Relaxed structures from a DFT study of these cases:
- bulk tetragonal (P4mm) PbZr0.5Ti0.5O3; ordered alloy, stress-free
- bulk cubic perovskite LaNiO3; stress-free
- a shorted capacitor of tetragonal (P4mm) PbZr0.5Ti0.5O3 (001) between NiO2-ended LaNiO3(001) electrodes; 17 cation planes thick, ending in PbO, ordered alloy, cubic perovskite LaNiO3 strained to fit the film, abrupt single-domain model

They can include metastable forms, forms that only their symmetry keeps from distorting, and reference structures, such as a clean host or a free molecule. Many lattices were held, and may come from another functional. Learned potentials proposed many of the starting structures, and made any amorphous part.

A periodic stack of film and electrode (6 La, 8 Ni, 72 O, 18 Pb, 8 Ti and 8 Zr atoms), relaxed in r2SCAN+rVV10 with its third lattice vector free:
120
Lattice="5.6398 0 0 0 5.6398 0 0 0 48.5172" pbc="T T T"
Pb 0 0 0.011
Pb 2.82 2.82 0.011
O 1.359 1.461 1.68
O 4.28 1.461 1.68
O 1.359 4.179 1.68
O 4.28 4.179 1.68
Zr 2.82 0 1.91
Ti 0 2.82 2.025
O 0 2.82 3.799
O 2.82 0 3.91
Pb 0 0 4.242
Pb 2.82 2.82 4.242
O 1.362 1.458 5.855
O 4.278 1.458 5.855
O 1.362 4.181 5.855
O 4.278 4.181 5.855
Zr 2.82 0 6.124
Ti 0 2.82 6.2
O 0 2.82 7.976
O 2.82 0 8.131
Pb 0 0 8.462
Pb 2.82 2.82 8.462
O 1.362 1.458 10.069
O 4.278 1.458 10.069
O 1.362 4.181 10.069
O 4.278 4.181 10.069
Zr 2.82 0 10.338
Ti 0 2.82 10.418
O 0 2.82 12.192
O 2.82 0 12.348
Pb 0 0 12.679
Pb 2.82 2.82 12.679
O 1.362 1.458 14.285
O 4.278 1.458 14.285
O 1.362 4.181 14.285
O 4.278 4.181 14.285
Zr 2.82 0 14.554
Ti 0 2.82 14.635
O 0 2.82 16.408
O 2.82 0 16.564
Pb 0 0 16.896
Pb 2.82 2.82 16.896
O 1.362 1.458 18.502
O 4.278 1.458 18.502
O 1.362 4.181 18.502
O 4.278 4.181 18.502
Zr 2.82 0 18.771
Ti 0 2.82 18.851
O 0 2.82 20.624
O 2.82 0 20.783
Pb 0 0 21.114
Pb 2.82 2.82 21.114
O 1.362 1.458 22.721
O 4.278 1.458 22.721
O 1.362 4.181 22.721
O 4.278 4.181 22.721
Zr 2.82 0 22.991
Ti 0 2.82 23.071
O 0 2.82 24.845
O 2.82 0 25.004
Pb 0 0 25.335
Pb 2.82 2.82 25.335
O 1.362 1.458 26.943
O 4.278 1.458 26.943
O 1.362 4.181 26.943
O 4.278 4.181 26.943
Zr 2.82 0 27.213
Ti 0 2.82 27.296
O 0 2.82 29.07
O 2.82 0 29.227
Pb 0 0 29.553
Pb 2.82 2.82 29.553
O 1.356 1.464 31.15
O 4.284 1.464 31.15
O 1.356 4.176 31.15
O 4.284 4.176 31.15
Zr 2.82 0 31.43
Ti 0 2.82 31.504
O 0 2.82 33.306
O 2.82 0 33.416
Pb 0 0 33.745
Pb 2.82 2.82 33.745
Ni 2.82 0 35.295
O 1.407 1.412 35.33
O 4.232 1.412 35.33
Ni 0 2.82 35.286
O 1.407 4.227 35.33
O 4.232 4.227 35.33
O 2.82 0 37.142
O 0 2.82 37.131
La 0 0 37.227
La 2.82 2.82 37.227
Ni 2.82 0 38.998
O 1.409 1.411 38.976
O 4.231 1.411 38.976
Ni 0 2.82 38.997
O 1.409 4.229 38.976
O 4.231 4.229 38.976
O 2.82 0 40.841
O 0 2.82 40.843
La 0 0 40.925
La 2.82 2.82 40.925
O 1.41 1.41 42.626
O 4.229 1.41 42.626
O 1.41 4.23 42.626
O 4.229 4.23 42.626
Ni 2.82 0 42.699
Ni 0 2.82 42.698
O 2.82 0 44.521
O 0 2.82 44.514
La 0 0 44.685
La 2.82 2.82 44.685
O 1.411 1.408 46.216
O 4.228 1.408 46.216
O 1.411 4.231 46.216
O 4.228 4.231 46.216
Ni 2.82 0 46.429
Ni 0 2.82 46.425
O 2.82 0 48.222
O 0 2.82 48.18
